Relaxed crystal structures

Ru2SiAs (P21/m), relaxed in r2SCAN:
{"group": "P2_1/m", "cell": {"a": 5.77, "b": 3.056, "c": 6.438, "beta": 89.57}, "sites": [["Ru", "2e", 0.0049, 0.25, 0.1983], ["Ru", "2e", 0.5026, 0.25, 0.2918], ["As", "2e", 0.1973, 0.25, 0.5627], ["Si", "2e", 0.6866, 0.25, 0.9482]]}

Ru2SiAs (Pmn21), relaxed in r2SCAN:
{"group": "Pmn2_1", "cell": {"a": 3.056, "b": 5.782, "c": 6.409}, "sites": [["Ru", "2a", 0, 0.7518, 0.203], ["Ru", "2a", 0, 0.259, 0.298], ["As", "2a", 0, 0.9372, 0.556], ["Si", "2a", 0, 0.4442, 0.9429]]}
